Relaxed structures: Pm-3m LiTl(111) on P63/mcm Ti5Si3(0001)

7 cells of LiTl(111) on 3 of Ti5Si3(0001), with [3-1-2] along [1-100]; the film is strained by +0.4% and +0.4% in the plane and +0.1% along its normal. The learned potential PET-MAD placed the film on the substrate, for up to three pairs of terminations. DFT then relaxed up to 6 Å on each side of the interface, with the rest of the substrate held and the rest of the film rigid, and the same atoms of each slab alone.

The interface (42 Li, 45 Si, 75 Ti and 42 Tl atoms), relaxed in r2SCAN+rVV10:
204
Lattice="0 12.8864 0 -11.16 -6.4432 0 0 0 38.4" pbc="T T F"
Si -8.886 -2.504 7.581
Si -4.543 0.001 7.579
Si -8.886 2.508 7.58
Si -1.446 2.507 7.58
Si -5.166 3.939 7.581
Si -8.263 6.444 7.579
Si -0.823 6.444 7.579
Si -5.166 8.951 7.58
Si -1.446 10.382 7.581
Ti -10.249 -4.869 7.675
Ti -6.53 -1.569 7.679
Ti -9.253 0.003 7.68
Ti -1.813 0.003 7.68
Ti -6.529 1.574 7.675
Ti -10.251 4.874 7.679
Ti -2.811 4.874 7.679
Ti -5.533 6.446 7.68
Ti -2.809 8.018 7.675
Ti -7.439 -4.295 8.645
Ti -3.721 -2.147 8.644
Ti -3.72 2.148 8.645
Ti -7.441 4.296 8.644
Ti -0.001 4.296 8.644
Ti 0 8.591 8.645
Si -9.692 -3.901 10.061
Si -5.972 -2.543 10.063
Ti -8.361 -1.599 10.101
Si -10.374 0 10.063
Ti -5.595 -0.001 10.098
Si -2.935 0 10.063
Ti -8.362 1.597 10.1
Ti -0.922 1.597 10.1
Si -5.972 2.542 10.061
Si -9.692 3.9 10.063
Si -2.252 3.9 10.063
Ti -4.641 4.844 10.101
Ti -9.315 6.442 10.098
Si -6.654 6.443 10.063
Ti -1.875 6.442 10.098
Ti -4.643 8.041 10.1
Si -2.252 8.985 10.061
Ti -0.921 11.288 10.101
Ti -7.44 -4.295 11.333
Ti -3.72 -2.149 11.333
Ti -3.72 2.148 11.333
Ti -7.44 4.295 11.333
Ti 0 4.295 11.333
Ti 0 8.591 11.333
Ti -10.23 -4.832 12.613
Si -8.899 -2.527 12.613
Ti -6.51 -1.611 12.613
Ti -9.3 0 12.613
Si -4.522 0 12.613
Ti -1.86 0 12.613
Ti -6.51 1.611 12.613
Si -8.899 2.527 12.613
Si -1.459 2.527 12.613
Si -5.179 3.916 12.613
Ti -10.23 4.832 12.613
Ti -2.79 4.832 12.613
Si -8.242 6.443 12.613
Ti -5.58 6.443 12.613
Si -0.802 6.443 12.613
Ti -2.79 8.054 12.613
Si -5.179 8.97 12.613
Si -1.459 10.36 12.613
Ti -7.461 -4.287 13.892
Ti -11.15 -2.144 13.916
Ti -11.148 2.139 13.901
Ti -3.722 2.163 13.874
Ti -7.444 4.296 13.881
Ti -3.725 10.73 13.871
Ti -5.615 0.003 15.127
Si -2.955 0.007 15.107
Si -5.978 2.563 15.148
Si -9.688 3.925 15.134
Ti -4.638 4.85 15.125
Si -6.64 6.448 15.094
Ti -4.636 8.054 15.147
Ti -0.915 11.319 15.119
Si -9.712 -3.913 15.201
Si -5.992 -2.553 15.153
Ti -8.378 -1.623 15.198
Si -10.362 -0.006 15.21
Ti -8.369 1.623 15.187
Ti -0.946 1.608 15.184
Si -2.247 3.918 15.163
Ti -9.279 6.446 15.218
Ti -1.861 6.456 15.185
Si -2.227 9.001 15.174
Ti -3.735 -2.134 16.416
Ti -3.713 2.148 16.435
Ti -11.097 2.161 16.495
Ti -7.464 4.341 16.489
Ti -0.018 4.29 16.546
Ti -7.463 8.549 16.498
Ti -1.904 0.013 17.511
Ti -5.605 6.448 17.481
Ti -10.294 -4.862 17.636
Ti -6.537 -1.642 17.581
Si -4.532 -0.019 17.625
Ti -6.487 1.68 17.567
Si -5.13 3.908 17.616
Ti -10.242 4.841 17.56
Ti -2.801 4.903 17.61
Ti -2.788 8.084 17.602
Si -1.502 10.352 17.559
Ti -9.273 0.004 17.681
Si -5.175 9.025 17.671
Si -8.92 -2.568 17.833
Si -1.548 2.525 17.817
Si -0.798 6.485 17.79
Si -8.866 2.564 17.883
Si -8.224 6.447 17.956
Ti -3.669 -2.088 18.975
Ti -3.934 2.015 19.042
Ti -7.044 4.348 19.114
Ti -7.257 8.653 19.127
Ti -0.195 8.762 19.073
Ti -0.156 4.257 19.171
Tl -6.372 0.092 19.918
Tl -4.693 7.24 20.033
Tl -0.89 11.881 19.962
Li -1.922 6.638 20.227
Li -8.321 -1.694 20.288
Tl -9.812 -4.368 20.463
Tl -10.308 0.132 20.543
Li -1.356 1.662 20.543
Tl -9.395 4.036 20.458
Tl -3.095 4.231 20.493
Li -7.871 6.489 21.012
Tl -2.613 9.162 21.149
Li -5.242 -2.384 21.218
Li -5.869 2.425 21.285
Tl -3.737 0.293 21.678
Li -0.052 9.103 21.852
Tl -5.66 5.039 22.143
Tl -7.37 -3.587 22.172
Tl -0.499 4.159 22.152
Tl -8.494 1.544 22.352
Tl -10.402 6.146 22.538
Li -6.502 -0.434 22.946
Li -4.937 7.94 22.897
Li -1.845 11.332 22.908
Li -3.442 3.025 23.016
Li -8.205 4.248 23.069
Li -0.32 6.874 23.224
Li -9.882 -4.118 23.368
Tl -2.986 5.933 23.748
Tl -9.145 -1.329 23.913
Tl -4.438 -2.211 24.029
Tl -1.396 1.341 24.076
Tl -7.588 6.946 24.138
Tl -6.041 2.332 24.184
Tl -10.803 3.368 24.317
Li -2.342 8.751 24.692
Li -7.109 -3.127 25.026
Li -3.961 0.497 24.995
Li -0.743 4.222 25.026
Li -5.517 5.123 25.105
Li -8.725 1.429 25.206
Li -10.275 6.103 25.277
Tl -9.777 -4.069 26.098
Tl -6.588 -0.387 26.098
Tl -3.4 3.295 26.098
Tl -8.183 4.215 26.098
Tl -0.211 6.977 26.098
Tl -4.994 7.897 26.098
Tl -1.806 11.579 26.098
Li -4.465 -2.229 27.028
Li -9.248 -1.308 27.028
Li -1.276 1.453 27.028
Li -6.059 2.373 27.028
Li -10.842 3.294 27.028
Li -2.871 6.055 27.028
Li -7.654 6.976 27.028
Tl -7.122 -3.149 28.064
Tl -3.933 0.533 28.064
Tl -8.716 1.453 28.064
Tl -0.744 4.215 28.064
Tl -5.527 5.135 28.064
Tl -10.31 6.056 28.064
Tl -2.339 8.817 28.064
Li -9.778 -4.067 29.076
Li -6.589 -0.385 29.076
Li -3.4 3.297 29.076
Li -8.183 4.217 29.076
Li -0.212 6.979 29.076
Li -4.995 7.899 29.076
Li -1.806 11.581 29.076
Tl -4.463 -2.228 29.978
Tl -9.246 -1.308 29.978
Tl -1.275 1.454 29.978
Tl -6.058 2.374 29.978
Tl -10.84 3.295 29.978
Tl -2.869 6.056 29.978
Tl -7.652 6.976 29.978
Li -7.121 -3.152 30.871
Li -3.932 0.53 30.871
Li -8.715 1.451 30.871
Li -0.744 4.212 30.871
Li -5.527 5.132 30.871
Li -10.309 6.053 30.871
Li -2.338 8.814 30.871

The strained slab of Pm-3m LiTl(111) alone (42 Li and 42 Tl atoms), relaxed in r2SCAN+rVV10:
84
Lattice="0 12.8864 0 -11.16 -6.4432 0 0 0 25.6" pbc="T T F"
Li -7.429 -2.871 7.026
Tl -9.863 -4.16 7.905
Tl -6.408 -0.307 7.885
Tl -8.035 4.298 7.91
Tl -3.319 4.249 8
Tl -4.354 7.296 7.981
Tl -1.818 11.526 7.954
Tl -9.576 -0.894 8.236
Li -1.423 6.511 8.174
Li -4.586 -2.548 8.75
Li -1.469 1.587 8.774
Li -5.704 2.427 8.756
Li -7.417 7.15 8.803
Li -10.772 3.156 8.873
Tl -10.315 6.027 9.596
Tl -8.481 1.596 9.744
Tl -7.196 -3.082 9.84
Tl -3.903 0.398 9.767
Tl -2.253 8.863 9.817
Tl -0.704 4.126 9.882
Tl -5.658 5.092 9.979
Li -3.409 3.175 10.834
Li -0.051 6.979 10.782
Li -9.771 -4.157 10.893
Li -6.561 -0.39 10.899
Li -8.274 4.227 10.947
Li -5.053 7.973 10.861
Li -1.732 11.581 10.928
Tl -2.867 6.062 11.34
Tl -4.387 -2.216 11.682
Tl -9.222 -1.372 11.679
Tl -1.255 1.423 11.739
Tl -7.647 6.949 11.729
Tl -6.057 2.367 11.751
Tl -10.89 3.256 11.788
Li -7.083 -3.149 12.765
Li -3.911 0.527 12.787
Li -8.708 1.427 12.764
Li -0.748 4.256 12.798
Li -10.283 6.042 12.773
Li -2.366 8.759 12.797
Li -5.453 5.151 12.851
Tl -9.76 -4.071 13.795
Tl -6.571 -0.389 13.795
Tl -3.383 3.293 13.795
Tl -8.165 4.213 13.795
Tl -0.194 6.975 13.795
Tl -4.977 7.895 13.795
Tl -1.788 11.577 13.795
Li -4.448 -2.231 14.725
Li -9.231 -1.31 14.725
Li -1.259 1.451 14.725
Li -6.042 2.372 14.725
Li -10.825 3.292 14.725
Li -2.854 6.053 14.725
Li -7.636 6.974 14.725
Tl -7.104 -3.151 15.761
Tl -3.916 0.531 15.761
Tl -8.698 1.452 15.761
Tl -0.727 4.213 15.761
Tl -5.51 5.133 15.761
Tl -10.293 6.054 15.761
Tl -2.321 8.815 15.761
Li -9.76 -4.068 16.774
Li -6.572 -0.387 16.774
Li -3.383 3.295 16.774
Li -8.166 4.216 16.774
Li -0.195 6.977 16.774
Li -4.978 7.897 16.774
Li -1.789 11.579 16.774
Tl -4.446 -2.23 17.675
Tl -9.229 -1.309 17.675
Tl -1.258 1.452 17.675
Tl -6.04 2.373 17.675
Tl -10.823 3.293 17.675
Tl -2.852 6.054 17.675
Tl -7.635 6.975 17.675
Li -7.104 -3.153 18.569
Li -3.915 0.528 18.569
Li -8.698 1.449 18.569
Li -0.727 4.21 18.569
Li -5.509 5.131 18.569
Li -10.292 6.051 18.569
Li -2.321 8.813 18.569

The interface (42 Li, 45 Si, 75 Ti and 42 Tl atoms), relaxed in r2SCAN+rVV10:
204
Lattice="0 12.8864 0 -11.16 -6.4432 0 0 0 38.4" pbc="T T F"
Si -8.886 -2.504 7.68
Si -4.543 0.001 7.677
Si -8.886 2.508 7.679
Si -1.446 2.507 7.679
Si -5.166 3.939 7.68
Si -8.263 6.444 7.677
Si -0.823 6.444 7.677
Si -5.166 8.951 7.679
Si -1.446 10.382 7.68
Ti -10.249 -4.869 7.774
Ti -6.53 -1.569 7.777
Ti -9.253 0.003 7.778
Ti -1.813 0.003 7.778
Ti -6.529 1.574 7.774
Ti -10.251 4.874 7.777
Ti -2.811 4.874 7.777
Ti -5.533 6.446 7.778
Ti -2.809 8.018 7.774
Ti -7.439 -4.295 8.743
Ti -3.721 -2.147 8.743
Ti -3.72 2.148 8.743
Ti -7.441 4.296 8.743
Ti -0.001 4.296 8.743
Ti 0 8.591 8.743
Si -9.692 -3.901 10.16
Si -5.972 -2.543 10.162
Ti -8.361 -1.599 10.2
Si -10.374 0 10.162
Ti -5.595 -0.001 10.196
Si -2.935 0 10.162
Ti -8.362 1.597 10.199
Ti -0.922 1.597 10.199
Si -5.972 2.542 10.16
Si -9.692 3.9 10.162
Si -2.252 3.9 10.162
Ti -4.641 4.844 10.2
Ti -9.315 6.442 10.196
Si -6.654 6.443 10.162
Ti -1.875 6.442 10.196
Ti -4.643 8.041 10.199
Si -2.252 8.985 10.16
Ti -0.921 11.288 10.2
Ti -7.44 -4.295 11.432
Ti -3.72 -2.149 11.431
Ti -3.72 2.148 11.432
Ti -7.44 4.295 11.431
Ti 0 4.295 11.431
Ti 0 8.591 11.432
Ti -10.23 -4.832 12.712
Si -8.899 -2.527 12.712
Ti -6.51 -1.611 12.712
Ti -9.3 0 12.712
Si -4.522 0 12.712
Ti -1.86 0 12.712
Ti -6.51 1.611 12.712
Si -8.899 2.527 12.712
Si -1.459 2.527 12.712
Si -5.179 3.916 12.712
Ti -10.23 4.832 12.712
Ti -2.79 4.832 12.712
Si -8.242 6.443 12.712
Ti -5.58 6.443 12.712
Si -0.802 6.443 12.712
Ti -2.79 8.054 12.712
Si -5.179 8.97 12.712
Si -1.459 10.36 12.712
Ti -7.441 -4.287 13.99
Ti -3.726 -2.146 13.99
Ti -3.709 2.141 13.991
Ti -7.444 4.304 13.983
Ti -0.012 4.291 13.992
Ti -0.001 8.595 13.982
Si -9.71 -3.907 15.23
Si -10.382 -0.006 15.223
Ti -8.364 1.585 15.213
Si -5.974 2.523 15.193
Ti -4.648 8.046 15.248
Si -2.266 8.974 15.221
Si -5.972 -2.548 15.286
Ti -8.376 -1.612 15.284
Ti -5.574 -0.012 15.267
Si -2.922 -0.01 15.264
Ti -0.932 1.607 15.258
Si -9.69 3.892 15.282
Si -2.268 3.905 15.272
Ti -4.655 4.838 15.281
Ti -9.309 6.444 15.261
Ti -1.88 6.444 15.263
Si -6.65 6.459 15.255
Ti -0.927 11.27 15.285
Ti -7.382 4.297 16.531
Ti -7.492 -4.274 16.577
Ti -3.761 2.146 16.567
Ti -0.007 4.303 16.586
Ti -0.05 8.576 16.553
Ti -3.678 10.73 16.588
Ti -6.478 1.615 17.627
Si -8.923 2.558 17.616
Ti -10.254 -4.852 17.666
Ti -6.557 -1.616 17.694
Ti -9.368 0.003 17.664
Ti -1.843 -0.022 17.727
Ti -2.811 4.822 17.709
Ti -10.222 4.851 17.726
Ti -5.576 6.442 17.713
Ti -2.828 8.076 17.677
Si -5.236 9.026 17.727
Si -1.479 2.516 17.805
Si -8.213 6.463 17.823
Si -8.941 -2.525 17.941
Si -4.544 -0.062 17.851
Si -0.853 6.461 17.866
Si -5.193 3.899 18.033
Si -1.467 10.32 17.969
Ti -7.567 4.288 19.03
Ti -3.662 2.007 19.107
Ti -11.036 2.156 19.131
Ti -0.173 4.312 19.18
Ti -7.36 8.567 19.2
Ti -3.813 10.641 19.229
Tl -8.039 1.306 19.962
Li -9.366 6.554 20.016
Li -2.227 6.534 20.125
Li -8.411 -1.369 20.208
Li -0.83 1.551 20.152
Tl -4.654 7.87 20.25
Li -0.712 11.301 20.166
Li -5.726 -0.14 20.306
Li -5.837 2.827 20.63
Tl -2.759 -0.133 20.841
Tl -9.666 -3.755 20.936
Tl -3.011 4.009 20.912
Tl -10.8 0.162 21.03
Tl -9.376 4.111 21.044
Li -5.709 5.579 21.614
Li -2.297 9.026 21.618
Li -7.016 -2.992 21.947
Li -0.568 4.317 22.216
Li -4.16 1.572 22.266
Li -10.718 6.37 22.347
Li -8.95 1.73 22.424
Tl -4.528 -1.957 22.538
Tl -7.862 7.182 22.747
Tl -3.031 6.347 23.029
Tl -1.482 1.804 23.121
Tl -9.193 -1.168 23.215
Tl -6.39 2.839 23.253
Tl -0.029 10.011 23.258
Li -5.193 8.196 23.505
Li -6.618 -0.065 23.712
Li -2.071 -0.941 23.84
Li -8.483 4.601 23.922
Li -0.305 7.224 23.919
Li -9.94 -3.891 24.036
Li -3.535 3.69 24.015
Tl -2.648 9.123 24.746
Tl -5.672 5.527 24.802
Tl -7.2 -2.929 24.88
Tl -4.122 0.845 24.952
Tl -0.852 4.583 24.984
Tl -10.513 6.331 25.046
Tl -8.85 1.784 25.082
Li -4.585 -1.91 26.001
Li -9.368 -0.989 26.001
Li -1.396 1.772 26.001
Li -6.179 2.693 26.001
Li -10.962 3.613 26.001
Li -2.991 6.375 26.001
Li -7.774 7.295 26.001
Tl -9.902 -3.755 27.041
Tl -1.931 -0.993 27.041
Tl -6.714 -0.073 27.041
Tl -3.525 3.609 27.041
Tl -8.308 4.53 27.041
Tl -0.337 7.291 27.041
Tl -5.119 8.211 27.041
Li -7.246 -2.833 27.87
Li -4.057 0.848 27.87
Li -8.84 1.769 27.87
Li -0.869 4.53 27.87
Li -5.652 5.451 27.87
Li -10.434 6.371 27.87
Li -2.463 9.133 27.87
Tl -4.587 -1.914 29.096
Tl -9.37 -0.993 29.096
Tl -1.398 1.768 29.096
Tl -6.181 2.689 29.096
Tl -10.964 3.609 29.096
Tl -2.992 6.371 29.096
Tl -7.775 7.291 29.096
Li -9.899 -3.753 29.867
Li -1.928 -0.991 29.867
Li -6.711 -0.071 29.867
Li -3.522 3.611 29.867
Li -8.305 4.531 29.867
Li -0.333 7.293 29.867
Li -5.116 8.213 29.867
Tl -7.245 -2.831 30.829
Tl -4.056 0.851 30.829
Tl -8.839 1.772 30.829
Tl -0.868 4.533 30.829
Tl -5.651 5.453 30.829
Tl -10.434 6.374 30.829
Tl -2.462 9.135 30.829

The strained slab of Pm-3m LiTl(111) alone (42 Li and 42 Tl atoms), relaxed in r2SCAN+rVV10:
84
Lattice="0 12.8864 0 -11.16 -6.4432 0 0 0 24" pbc="T T F"
Li -4.679 -1.926 6.666
Li -9.466 -1.004 6.666
Li -1.497 1.752 6.666
Li -6.276 2.68 6.666
Li -11.06 3.593 6.667
Li -3.092 6.357 6.668
Li -7.871 7.274 6.666
Tl -10.001 -3.781 7.576
Tl -2.028 -1.02 7.58
Tl -6.81 -0.094 7.576
Tl -3.624 3.584 7.58
Tl -8.406 4.504 7.58
Tl -0.435 7.263 7.579
Tl -5.22 8.188 7.579
Li -7.349 -2.857 8.452
Li -4.158 0.819 8.463
Li -8.943 1.739 8.46
Li -0.97 4.5 8.462
Li -5.753 5.423 8.464
Li -10.536 6.343 8.464
Li -2.565 9.101 8.462
Tl -4.697 -1.94 9.526
Tl -9.48 -1.019 9.526
Tl -1.508 1.744 9.525
Tl -6.292 2.662 9.526
Tl -11.074 3.585 9.526
Tl -3.101 6.343 9.527
Tl -7.884 7.272 9.526
Li -9.998 -3.767 10.546
Li -2.02 -1.002 10.545
Li -6.805 -0.089 10.547
Li -3.615 3.594 10.548
Li -8.396 4.523 10.546
Li -0.425 7.281 10.547
Li -5.203 8.197 10.547
Tl -7.323 -2.843 11.439
Tl -4.135 0.843 11.443
Tl -8.916 1.766 11.441
Tl -0.946 4.528 11.443
Tl -5.728 5.446 11.443
Tl -10.511 6.366 11.444
Tl -2.538 9.131 11.442
Li -4.666 -1.93 12.494
Li -9.449 -1.01 12.494
Li -1.478 1.752 12.494
Li -6.26 2.672 12.494
Li -11.043 3.593 12.494
Li -3.072 6.354 12.494
Li -7.855 7.274 12.494
Tl -9.983 -3.775 13.534
Tl -2.012 -1.014 13.534
Tl -6.795 -0.093 13.534
Tl -3.606 3.589 13.534
Tl -8.389 4.509 13.534
Tl -0.418 7.27 13.534
Tl -5.201 8.191 13.534
Li -7.327 -2.854 14.364
Li -4.139 0.828 14.364
Li -8.921 1.748 14.364
Li -0.95 4.51 14.364
Li -5.733 5.43 14.364
Li -10.516 6.351 14.364
Li -2.544 9.112 14.364
Tl -4.668 -1.934 15.59
Tl -9.451 -1.014 15.59
Tl -1.479 1.748 15.59
Tl -6.262 2.668 15.59
Tl -11.045 3.589 15.59
Tl -3.074 6.35 15.59
Tl -7.856 7.271 15.59
Li -9.98 -3.773 16.361
Li -2.009 -1.012 16.361
Li -6.792 -0.091 16.361
Li -3.603 3.59 16.361
Li -8.386 4.511 16.361
Li -0.415 7.272 16.361
Li -5.198 8.193 16.361
Tl -7.326 -2.851 17.323
Tl -4.138 0.831 17.323
Tl -8.921 1.751 17.323
Tl -0.949 4.513 17.323
Tl -5.732 5.433 17.323
Tl -10.515 6.353 17.323
Tl -2.543 9.115 17.323

The interface (42 Li, 45 Si, 75 Ti and 42 Tl atoms), relaxed in r2SCAN+rVV10:
204
Lattice="0 12.8864 0 -11.16 -6.4432 0 0 0 38.4" pbc="T T F"
Ti -7.443 -4.29 7.272
Ti -3.724 2.153 7.272
Ti -0.004 8.596 7.272
Si -8.892 -2.551 8.43
Si -4.502 0.02 8.425
Si -8.926 2.535 8.426
Si -1.486 2.535 8.426
Si -5.172 3.892 8.43
Si -8.222 6.463 8.425
Si -0.782 6.463 8.425
Si -5.206 8.978 8.426
Si -1.452 10.335 8.43
Ti -10.232 -4.871 8.657
Ti -6.543 -1.584 8.659
Ti -9.266 0.019 8.657
Ti -1.826 0.019 8.657
Ti -6.512 1.572 8.657
Ti -10.262 4.86 8.659
Ti -2.822 4.86 8.659
Ti -5.546 6.462 8.657
Ti -2.792 8.015 8.657
Ti -3.723 -2.147 9.602
Ti -7.443 4.296 9.602
Ti -0.003 4.296 9.602
Ti -7.439 -4.295 9.755
Ti -3.719 2.148 9.755
Ti 0.001 8.591 9.755
Si -9.715 -3.899 11.044
Si -5.96 -2.525 11.044
Ti -8.363 -1.612 11.02
Si -10.365 -0.021 11.045
Ti -5.581 0.005 11.019
Si -2.925 -0.021 11.045
Ti -8.373 1.605 11.019
Ti -0.933 1.605 11.019
Si -5.995 2.544 11.044
Si -9.68 3.919 11.044
Si -2.24 3.919 11.044
Ti -4.643 4.831 11.02
Ti -9.301 6.448 11.019
Si -6.645 6.422 11.045
Ti -1.861 6.448 11.019
Ti -4.653 8.048 11.019
Si -2.275 8.988 11.044
Ti -0.923 11.274 11.02
Ti -7.441 -4.295 12.293
Ti -3.721 -2.148 12.296
Ti -3.721 2.148 12.293
Ti -7.441 4.295 12.296
Ti -0.001 4.295 12.296
Ti -0.001 8.591 12.293
Ti -10.23 -4.832 13.569
Si -8.899 -2.527 13.569
Ti -6.51 -1.611 13.569
Ti -9.3 0 13.569
Si -4.522 0 13.569
Ti -1.86 0 13.569
Ti -6.51 1.611 13.569
Si -8.899 2.527 13.569
Si -1.459 2.527 13.569
Si -5.179 3.916 13.569
Ti -10.23 4.832 13.569
Ti -2.79 4.832 13.569
Si -8.242 6.443 13.569
Ti -5.58 6.443 13.569
Si -0.802 6.443 13.569
Ti -2.79 8.054 13.569
Si -5.179 8.97 13.569
Si -1.459 10.36 13.569
Ti -3.72 -2.148 14.847
Ti -0.001 4.295 14.836
Ti -3.723 2.132 14.853
Ti -7.44 4.296 14.854
Ti -7.426 8.596 14.852
Ti -0.013 8.6 14.854
Si -9.688 -3.887 16.087
Si -5.96 -2.514 16.11
Ti -8.362 -1.582 16.126
Si -10.387 -0.002 16.084
Ti -5.575 0.007 16.133
Si -2.916 -0.027 16.11
Ti -8.382 1.611 16.122
Ti -0.91 1.592 16.123
Si -5.982 2.546 16.127
Si -9.687 3.91 16.124
Si -2.247 3.892 16.087
Ti -4.641 4.828 16.118
Si -6.653 6.434 16.125
Ti -1.887 6.435 16.124
Ti -9.296 6.454 16.121
Ti -4.659 8.053 16.131
Si -2.284 8.982 16.111
Ti -0.925 11.27 16.134
Ti -7.404 -4.255 17.407
Ti -3.704 2.093 17.409
Ti -0.054 8.601 17.409
Ti -7.445 4.297 17.53
Ti -0.003 4.296 17.454
Ti -3.72 10.735 17.518
Ti -10.177 -4.821 18.503
Ti -9.341 0.042 18.506
Ti -6.57 1.51 18.49
Ti -2.812 4.779 18.506
Ti -10.283 4.922 18.498
Ti -5.483 6.434 18.499
Si -8.891 -2.519 18.644
Ti -6.513 -1.652 18.598
Ti -1.887 0.021 18.596
Si -8.979 2.61 18.615
Si -5.213 3.801 18.6
Si -8.134 6.471 18.611
Ti -2.761 8.063 18.59
Si -1.46 2.517 18.652
Si -0.813 6.448 18.658
Si -4.541 -0.011 18.776
Si -5.163 8.95 18.775
Si -1.458 10.378 18.773
Ti -7.483 -4.293 19.978
Ti -11.147 2.124 19.981
Ti -3.713 2.177 19.98
Li -3.716 10.739 20.255
Tl -11.15 -2.145 20.542
Li -6.377 3.116 20.758
Li -9.025 3.943 20.794
Li -6.969 5.852 20.788
Li -8.416 -1.412 20.878
Li -0.73 1.564 20.885
Li -2.025 6.285 20.883
Tl -8.376 1.237 21.039
Tl -4.352 5.005 21.039
Tl -9.63 6.629 21.036
Li -5.806 0.188 21.242
Li -4.71 7.757 21.219
Li -0.665 11.374 21.248
Tl -6.154 -2.617 21.774
Tl -2.889 0.213 21.79
Tl -2.116 8.836 21.777
Li -10.661 0.135 22.345
Li -2.213 3.607 22.345
Li -9.448 -3.714 22.358
Li -7.421 4.319 22.926
Tl -4.967 2.41 23.084
Tl -10.333 3.126 23.107
Tl -7.021 7.399 23.097
Tl -3.708 -2.141 23.504
Tl -8.445 -1.212 23.613
Tl -0.553 1.503 23.622
Tl -2.117 6.186 23.625
Li -7.875 1.688 23.947
Li -4.942 5.228 23.974
Li -9.493 5.98 23.959
Li 0 4.294 24.442
Li -6.344 -3.054 24.601
Li -3.236 0.579 24.605
Li -1.621 8.948 24.604
Tl -4.319 7.848 25.138
Tl -5.961 -0.185 25.189
Tl -0.925 11.711 25.171
Tl -9.032 -4.083 25.273
Tl -10.555 0.687 25.281
Tl -2.759 3.416 25.27
Tl -7.474 4.293 25.532
Li -3.758 -2.125 26.378
Li -8.541 -1.204 26.378
Li -0.569 1.557 26.378
Li -5.352 2.477 26.378
Li -10.135 3.398 26.378
Li -2.163 6.159 26.378
Li -6.946 7.08 26.378
Tl -6.413 -3.05 27.418
Tl -3.224 0.632 27.418
Tl -8.007 1.552 27.418
Tl -0.036 4.314 27.418
Tl -4.819 5.234 27.418
Tl -9.602 6.154 27.418
Tl -1.63 8.916 27.418
Li -9.071 -3.971 28.247
Li -5.883 -0.289 28.247
Li -10.665 0.631 28.247
Li -2.694 3.393 28.247
Li -7.477 4.313 28.247
Li -4.288 7.995 28.247
Li -1.1 11.677 28.247
Tl -3.755 -2.128 29.473
Tl -8.538 -1.208 29.473
Tl -0.567 1.553 29.473
Tl -5.35 2.474 29.473
Tl -10.132 3.394 29.473
Tl -2.161 6.156 29.473
Tl -6.944 7.076 29.473
Li -6.413 -3.046 30.244
Li -3.224 0.635 30.244
Li -8.007 1.556 30.244
Li -0.036 4.317 30.244
Li -4.819 5.238 30.244
Li -9.602 6.158 30.244
Li -1.63 8.919 30.244
Tl -9.073 -3.969 31.206
Tl -5.884 -0.287 31.206
Tl -10.667 0.633 31.206
Tl -2.696 3.395 31.206
Tl -7.479 4.315 31.206
Tl -4.29 7.997 31.206
Tl -1.102 11.679 31.206
